Relaxed crystal structures

K4HgP2 (R-3m), relaxed in PBE:
{"group": "R-3m", "cell": {"a": 5.702, "c": 27.297}, "sites": [["Hg", "3a", 0, 0, 0], ["P", "6c", 0, 0, 0.0885], ["K", "6c", 0, 0, 0.2073], ["K", "6c", 0, 0, 0.3913]]}

Cs4HgP2 (R-3m), relaxed in PBE:
{"group": "R-3m", "cell": {"a": 6.275, "c": 28.556}, "sites": [["Hg", "3a", 0, 0, 0], ["P", "6c", 0, 0, 0.0848], ["Cs", "6c", 0, 0, 0.2075], ["Cs", "6c", 0, 0, 0.3847]]}

Cs7PTe2 (P63/mmc), relaxed in PBE:
{"group": "P6_3/mmc", "cell": {"a": 6.251, "c": 33.013}, "sites": [["P", "2b", 0, 0, 0.25], ["Te", "4f", "1/3", "2/3", 0.0801], ["Cs", "2d", "1/3", "2/3", 0.75], ["Cs", "4f", "1/3", "2/3", 0.1937], ["Cs", "4e", 0, 0, 0.1262], ["Cs", "4f", "1/3", "2/3", 0.9608]]}

Cs4PTe (P-3m1), relaxed in PBE:
{"group": "P-3m1", "cell": {"a": 6.191, "c": 18.493}, "sites": [["P", "2c", 0, 0, 0.0623], ["Te", "2d", "1/3", "2/3", 0.3559], ["Cs", "2d", "1/3", "2/3", 0.9592], ["Cs", "2d", "1/3", "2/3", 0.1557], ["Cs", "2c", 0, 0, 0.2671], ["Cs", "2d", "1/3", "2/3", 0.5701]]}

Cs4HgBiP (R3m), relaxed in PBE:
{"group": "R3m", "cell": {"a": 6.498, "c": 30.438}, "sites": [["Hg", "3a", 0, 0, 0], ["P", "3a", 0, 0, 0.0793], ["Bi", "3a", 0, 0, 0.9079], ["Cs", "3a", 0, 0, 0.1953], ["Cs", "3a", 0, 0, 0.781], ["Cs", "3a", 0, 0, 0.3775], ["Cs", "3a", 0, 0, 0.6152]]}

K5AuP2 (P63/mmc), relaxed in PBE:
{"group": "P6_3/mmc", "cell": {"a": 5.705, "c": 18.875}, "sites": [["Au", "2c", "1/3", "2/3", 0.25], ["P", "4f", "1/3", "2/3", 0.1225], ["K", "4f", "1/3", "2/3", 0.9517], ["K", "4e", 0, 0, 0.1439], ["K", "2d", "1/3", "2/3", 0.75]]}

Cs4MgBiP (R3m), relaxed in PBE:
{"group": "R3m", "cell": {"a": 6.567, "c": 30.256}, "sites": [["Mg", "3a", 0, 0, 0], ["P", "3a", 0, 0, 0.079], ["Bi", "3a", 0, 0, 0.9087], ["Cs", "3a", 0, 0, 0.1968], ["Cs", "3a", 0, 0, 0.7798], ["Cs", "3a", 0, 0, 0.3828], ["Cs", "3a", 0, 0, 0.6119]]}

Cs4CdBiP (R3m), relaxed in PBE:
{"group": "R3m", "cell": {"a": 6.53, "c": 30.356}, "sites": [["Cd", "3a", 0, 0, 0], ["P", "3a", 0, 0, 0.0796], ["Bi", "3a", 0, 0, 0.9082], ["Cs", "3a", 0, 0, 0.1962], ["Cs", "3a", 0, 0, 0.7805], ["Cs", "3a", 0, 0, 0.3796], ["Cs", "3a", 0, 0, 0.6142]]}

CsCdP (P4/nmm), relaxed in PBE:
{"group": "P4/nmm", "origin": 2, "cell": {"a": 4.578, "c": 8.952}, "sites": [["Cd", "2a", 0.75, 0.25, 0], ["P", "2c", 0.25, 0.25, 0.1719], ["Cs", "2c", 0.25, 0.25, 0.66]]}
